Relaxed surfaces of Pd3S4 (Fd-3m)

Miller indices refer to the conventional cell with roughly a = 10.1 Å. A slab's termination, or an adsorbate's site, needn't be the most stable one. Unless it was free, the lattice is the bulk crystal's, which may come from another functional.

A (331) slab (60 Pd and 80 S atoms), relaxed in r2SCAN:
140
Lattice="14.1999 0 0 3.55 15.4739 0 0 0 25.7976" pbc="T T F"
S 4.468 0.895 7.102
S 2.438 0.936 7.453
S 3.333 8.685 7.746
S 14.31 8.845 7.693
S 10.572 8.766 7.836
S 7.244 8.885 7.754
Pd 5.564 2.751 7.881
Pd 5.234 9.893 7.979
Pd 12.443 10.02 8.032
S 7.558 1.31 8.132
Pd 5.568 14.291 8.285
S 13.666 2.119 8.398
Pd 3.512 6.471 8.447
Pd 7.018 6.692 8.421
Pd 13.971 6.691 8.47
S 3.692 4.046 8.595
S 6.997 4.363 8.69
Pd 10.681 6.577 8.659
Pd 11.992 14.618 8.728
Pd 1.726 2.681 8.798
S 5.35 12.003 8.879
S 12.412 12.166 8.946
Pd 5.681 0.102 9.002
S 13.937 4.095 8.96
S 10.65 4.274 9.047
S 15.952 11.641 9.027
S 8.962 11.673 9.059
Pd 8.783 2.967 9.349
Pd 15.913 9.261 9.425
Pd 8.885 9.315 9.456
Pd 12.524 0.571 9.849
S 1.657 6.87 9.794
S 3.661 14.524 9.825
S 5.242 6.809 9.912
S 8.79 6.983 9.879
S 7.236 14.501 9.887
S 14.175 14.667 10.018
S 12.424 6.833 10.138
Pd 5.288 4.485 10.482
Pd 3.539 12.199 10.509
Pd 7.159 12.189 10.526
S 10.565 14.544 10.516
Pd 10.678 12.187 10.646
Pd 14.232 12.264 10.573
Pd 12.342 4.52 10.736
S 3.385 9.863 11.128
S 1.743 1.965 11.237
S 5.4 2.187 11.212
S 10.538 9.843 11.185
S 7.22 9.875 11.154
S 14.315 9.913 11.168
S 8.964 1.973 11.432
S 12.306 2.245 11.422
Pd 5.289 8.522 11.447
Pd 12.451 8.556 11.625
Pd 5.361 15.061 11.556
Pd 12.544 15.089 11.807
Pd 1.701 6.114 12.04
S 5.34 12.709 11.99
Pd 8.791 6.118 12.066
S 3.608 4.771 12.226
S 8.873 12.443 12.227
S 16.006 12.481 12.191
S 12.489 12.71 12.159
S 6.871 4.793 12.271
S 10.733 4.834 12.525
S 14.015 4.827 12.488
Pd 3.569 2.416 12.748
Pd 7.1 2.443 12.899
Pd 14.2 2.443 12.899
Pd 8.875 10.18 12.899
Pd 15.975 10.18 12.899
Pd 10.631 2.471 13.05
S 0.185 0.06 13.309
S 3.467 0.052 13.273
S 7.329 0.093 13.526
S 10.592 0.116 13.572
S 5.261 7.65 13.639
S 8.876 7.918 13.571
S 15.943 7.88 13.607
Pd 8.959 14.243 13.732
S 12.41 7.651 13.808
Pd 16.048 14.247 13.757
Pd 5.206 5.272 13.991
Pd 12.389 5.3 14.242
Pd 5.299 11.804 14.173
S 1.894 2.642 14.376
S 5.236 2.914 14.365
Pd 12.461 11.839 14.35
S 8.8 2.7 14.586
S 12.456 2.921 14.561
S 3.434 10.448 14.63
S 7.212 10.518 14.613
S 10.53 10.485 14.644
S 14.364 10.498 14.67
Pd 1.858 0.366 15.061
Pd 3.518 8.096 15.224
Pd 7.072 8.173 15.151
Pd 8.912 0.402 15.316
S 7.185 5.817 15.281
Pd 10.591 8.172 15.272
Pd 14.21 8.162 15.289
S 5.326 13.528 15.66
S 3.575 5.694 15.779
Pd 1.676 4.316 15.949
S 10.513 5.86 15.911
S 8.96 13.377 15.919
S 12.508 13.551 15.886
S 14.088 5.837 15.972
S 16.093 13.49 16.004
Pd 8.864 11.045 16.341
Pd 5.417 1.92 16.449
Pd 16.037 11.1 16.373
S 8.788 8.687 16.738
S 3.55 0.613 16.75
S 0.262 0.792 16.837
Pd 8.519 4.784 16.795
S 15.998 8.719 16.771
S 5.338 8.194 16.851
S 12.399 8.357 16.919
Pd 12.474 2.205 16.999
S 7.202 0.524 17.108
Pd 5.758 5.743 17.07
Pd 7.069 13.783 17.138
S 10.508 0.841 17.203
Pd 3.779 13.669 17.328
S 14.734 2.768 17.4
Pd 10.731 13.668 17.376
Pd 14.238 13.889 17.35
Pd 12.182 6.07 17.513
S 6.642 3.577 17.666
Pd 5.307 10.34 17.766
Pd 12.516 10.467 17.818
Pd 8.636 2.136 17.916
S 10.506 11.475 18.044
S 7.178 11.594 17.962
S 3.44 11.516 18.105
S 14.416 11.676 18.051
S 11.762 3.951 18.345
S 9.732 3.991 18.696
